Relaxed structures: I4/mmm CaO2(001) on Pm-3m SrTiO3(110)

6 cells of CaO2(001) on 3 of SrTiO3(110), with [100] along [1-11]; the film is strained by +3.2% and −2.7% in the plane and −0.2% along its normal. The learned potential PET-MAD placed the film on the substrate, for up to three pairs of terminations. DFT then relaxed up to 6 Å on each side of the interface, with the rest of the substrate held and the rest of the film rigid, and the same atoms of each slab alone.

The interface (36 Ca, 135 O, 21 Sr and 21 Ti atoms), relaxed in r2SCAN+rVV10:
213
Lattice="3.902 5.5182 0 -7.804 5.5182 0 0 0 51.84" pbc="T T F"
O -5.85 4.438 6.817
O -1.948 4.438 6.817
O 1.954 4.438 6.817
O 0.002 2.602 7.723
O -3.9 8.12 7.723
O 0.002 8.12 7.723
Ti -1.95 3.034 7.846
Ti 1.952 3.034 7.846
Ti -1.95 8.552 7.846
Sr 0.002 0.075 7.899
Sr -3.901 5.593 7.899
Sr 0.001 5.593 7.899
O -5.852 6.721 9.136
O -1.95 6.721 9.136
O 1.952 6.721 9.136
O -1.952 3.964 9.396
O 1.951 3.964 9.396
O -1.952 9.482 9.396
O -3.902 5.501 10.631
O 0 5.502 10.631
Ti -5.851 5.583 10.623
Ti -1.949 5.583 10.623
Ti 1.953 5.583 10.623
O -3.902 11.02 10.631
Sr -3.901 2.793 10.67
Sr 0.001 2.793 10.67
Sr -3.901 8.312 10.67
O -1.951 1.38 12.016
O -5.853 4.139 12.016
O -1.951 4.139 12.016
O 1.951 4.139 12.016
O -5.853 6.898 12.016
O -1.951 6.898 12.016
Sr 0 0 13.396
O -3.902 2.759 13.396
Ti -1.951 2.759 13.396
O 0 2.759 13.396
Ti 1.951 2.759 13.396
Sr -3.902 5.518 13.396
Sr 0 5.518 13.396
O -3.902 8.277 13.396
Ti -1.951 8.277 13.396
O -1.951 1.38 14.775
O -5.853 4.139 14.775
O -1.951 4.139 14.775
O 1.951 4.139 14.775
O -5.853 6.898 14.775
O -1.951 6.898 14.775
O 0 0 16.155
Sr -3.902 2.759 16.155
Sr 0 2.759 16.155
Ti -5.853 5.518 16.155
O -3.902 5.518 16.155
Ti -1.951 5.518 16.155
O 0 5.518 16.155
Ti 1.951 5.518 16.155
Sr -3.902 8.277 16.155
O -1.951 1.38 17.534
O -5.853 4.139 17.534
O -1.951 4.139 17.534
O 1.951 4.139 17.534
O -5.853 6.898 17.534
O -1.951 6.898 17.534
Sr 0 0 18.914
O -3.902 2.759 18.914
Ti -1.951 2.759 18.914
O 0 2.759 18.914
Ti 1.951 2.759 18.914
Sr -3.902 5.518 18.914
Sr 0 5.518 18.914
O -3.902 8.277 18.914
Ti -1.951 8.277 18.914
O 1.958 4.143 20.244
O -5.845 4.167 20.23
O -1.958 4.172 20.228
O -1.952 1.393 20.337
O -5.85 6.921 20.36
O -1.95 6.936 20.366
Sr -3.894 2.763 21.638
Sr 0.007 2.76 21.614
O 0.004 5.459 21.648
Sr -3.922 8.276 21.626
Ti -5.872 5.52 21.686
O -3.895 5.489 21.695
Ti -1.931 5.55 21.681
Ti 1.954 5.529 21.686
O -3.902 11.008 21.654
O 1.988 3.934 22.939
O -1.941 3.958 22.859
O -1.999 9.434 22.873
O 1.913 6.699 23.141
O -5.844 6.629 23.229
O -1.899 6.671 23.238
O -0.033 2.566 24.275
Ti -1.88 2.907 24.335
Sr -3.882 5.517 24.35
O -3.863 2.757 24.397
Ti 1.881 2.785 24.415
Ti -1.946 8.416 24.412
Sr 0.087 5.594 24.499
Sr 3.83 5.483 24.561
O -3.894 8.088 24.563
O -5.827 4.295 25.53
O 1.833 4.101 25.606
O -1.84 4.259 25.563
O 1.901 6.903 25.989
O -6.078 6.941 26.135
O -1.707 7.34 26.259
Ca -3.563 3.103 26.749
Ca -3.952 7.883 26.967
O -3.751 5.425 27.062
O 0.989 6.446 27.088
O -4.179 10.611 27.378
O -6.227 7.498 27.511
O -1.699 8.033 27.593
Ca -5.885 5.116 27.725
Ca -0.713 1.735 27.812
Ca 1.559 4.301 27.802
Ca -1.638 5.708 27.781
O -0.51 3.871 28.326
O -3.837 6.029 28.419
O -1.921 3.542 28.527
O -4.059 9.637 28.503
O -0.756 1.34 30.221
O 1.27 4.152 30.242
O -5.976 5.131 30.237
O -1.356 5.958 30.232
O -4 7.756 30.243
O -3.637 3.033 30.275
Ca -1.084 3.664 30.737
Ca -3.686 5.448 30.797
Ca -4.28 10.069 30.869
Ca 0.876 6.444 31.207
Ca -6.221 7.36 31.201
Ca -1.779 8.228 31.164
O -0.726 1.369 31.729
O -3.327 3.209 31.729
O 1.225 4.128 31.729
O -5.928 5.048 31.729
O -1.376 5.968 31.729
O -3.977 7.807 31.729
O -1.051 3.669 33.535
O -3.652 5.508 33.535
O 0.9 6.428 33.535
O -6.253 7.348 33.535
O -1.701 8.268 33.535
O -4.302 10.107 33.535
Ca -0.725 1.37 34.287
Ca -3.326 3.209 34.287
Ca 1.226 4.129 34.287
Ca -5.927 5.049 34.287
Ca -1.375 5.968 34.287
Ca -3.976 7.808 34.287
O -1.051 3.668 35.038
O -3.652 5.508 35.038
O 0.9 6.428 35.038
O -6.253 7.347 35.038
O -1.701 8.267 35.038
O -4.302 10.107 35.038
O -0.726 1.37 36.844
O -3.327 3.209 36.844
O 1.226 4.129 36.844
O -5.928 5.049 36.844
O -1.376 5.968 36.844
O -3.977 7.808 36.844
Ca -1.05 3.669 37.596
Ca -3.651 5.508 37.596
Ca 0.901 6.428 37.596
Ca -6.253 7.348 37.596
Ca -1.7 8.268 37.596
Ca -4.302 10.107 37.596
O -0.726 1.369 38.347
O -3.327 3.209 38.347
O 1.225 4.128 38.347
O -5.928 5.048 38.347
O -1.376 5.968 38.347
O -3.977 7.807 38.347
O -1.051 3.669 40.153
O -3.652 5.508 40.153
O 0.9 6.428 40.153
O -6.253 7.348 40.153
O -1.701 8.268 40.153
O -4.302 10.107 40.153
Ca -0.735 1.371 40.888
Ca -3.337 3.21 40.888
Ca 1.216 4.13 40.888
Ca -5.938 5.05 40.888
Ca -1.386 5.969 40.888
Ca -3.987 7.809 40.888
O -1.068 3.672 41.649
O -3.669 5.512 41.649
O 0.883 6.431 41.649
O -6.271 7.351 41.649
O -1.718 8.271 41.649
O -4.32 10.11 41.649
O -0.727 1.368 43.485
O -3.329 3.208 43.485
O 1.224 4.127 43.485
O -5.93 5.047 43.485
O -1.378 5.967 43.485
O -3.979 7.806 43.485
Ca -1.053 3.665 44.171
Ca -3.655 5.505 44.171
Ca 0.898 6.424 44.171
Ca -6.256 7.344 44.171
Ca -1.704 8.264 44.171
Ca -4.305 10.103 44.171
O -0.729 1.362 44.994
O -3.331 3.202 44.994
O 1.222 4.121 44.994
O -5.932 5.041 44.994
O -1.38 5.961 44.994
O -3.981 7.8 44.994

The strained slab of I4/mmm CaO2(001) alone (36 Ca and 72 O atoms), relaxed in r2SCAN+rVV10:
108
Lattice="3.902 5.5182 0 -7.804 5.5182 0 0 0 32" pbc="T T F"
O -1.089 3.722 6.977
O -3.692 5.559 6.979
O 0.775 6.542 6.979
O -6.291 7.401 6.979
O -1.828 8.378 6.979
O -4.427 10.221 6.979
Ca -0.815 1.443 7.789
Ca -3.415 3.283 7.787
Ca 1.141 4.197 7.787
Ca -6.017 5.122 7.787
Ca -1.46 6.037 7.788
Ca -4.061 7.877 7.79
O -1.177 3.763 8.479
O -3.777 5.605 8.479
O 0.849 6.469 8.479
O -6.38 7.442 8.48
O -1.75 8.311 8.479
O -4.353 10.149 8.479
O -0.812 1.511 10.298
O -3.413 3.349 10.297
O 1.13 4.277 10.298
O -6.015 5.189 10.297
O -1.473 6.116 10.298
O -4.073 7.956 10.299
Ca -1.136 3.761 11.028
Ca -3.738 5.6 11.026
Ca 0.808 6.526 11.021
Ca -6.339 7.44 11.023
Ca -1.793 8.365 11.024
Ca -4.395 10.205 11.025
O -0.814 1.415 11.785
O -3.415 3.255 11.785
O 1.137 4.175 11.785
O -6.016 5.094 11.785
O -1.464 6.014 11.785
O -4.065 7.853 11.785
O -1.139 3.715 13.591
O -3.74 5.555 13.591
O 0.812 6.474 13.591
O -6.341 7.394 13.591
O -1.789 8.314 13.591
O -4.391 10.153 13.591
Ca -0.813 1.416 14.343
Ca -3.414 3.256 14.343
Ca 1.138 4.175 14.343
Ca -6.016 5.095 14.343
Ca -1.463 6.015 14.343
Ca -4.065 7.854 14.343
O -1.139 3.715 15.094
O -3.74 5.554 15.094
O 0.812 6.474 15.094
O -6.341 7.394 15.094
O -1.789 8.313 15.094
O -4.391 10.153 15.094
O -0.814 1.416 16.9
O -3.415 3.256 16.9
O 1.137 4.175 16.9
O -6.016 5.095 16.9
O -1.464 6.015 16.9
O -4.065 7.854 16.9
Ca -1.138 3.715 17.652
Ca -3.739 5.555 17.652
Ca 0.813 6.474 17.652
Ca -6.341 7.394 17.652
Ca -1.788 8.314 17.652
Ca -4.39 10.153 17.652
O -0.814 1.415 18.403
O -3.415 3.255 18.403
O 1.137 4.175 18.403
O -6.016 5.094 18.403
O -1.464 6.014 18.403
O -4.065 7.853 18.403
O -1.139 3.715 20.209
O -3.74 5.555 20.209
O 0.812 6.474 20.209
O -6.341 7.394 20.209
O -1.789 8.314 20.209
O -4.391 10.153 20.209
Ca -0.824 1.417 20.944
Ca -3.425 3.256 20.944
Ca 1.127 4.176 20.944
Ca -6.026 5.096 20.944
Ca -1.474 6.016 20.944
Ca -4.075 7.855 20.944
O -1.156 3.719 21.705
O -3.758 5.558 21.705
O 0.795 6.478 21.705
O -6.359 7.397 21.705
O -1.807 8.317 21.705
O -4.408 10.156 21.705
O -0.815 1.414 23.541
O -3.417 3.254 23.541
O 1.136 4.173 23.541
O -6.018 5.093 23.541
O -1.466 6.013 23.541
O -4.067 7.852 23.541
Ca -1.142 3.711 24.227
Ca -3.743 5.551 24.227
Ca 0.809 6.47 24.227
Ca -6.344 7.39 24.227
Ca -1.792 8.31 24.227
Ca -4.393 10.149 24.227
O -0.818 1.408 25.05
O -3.419 3.248 25.05
O 1.133 4.168 25.05
O -6.02 5.087 25.05
O -1.468 6.007 25.05
O -4.069 7.846 25.05
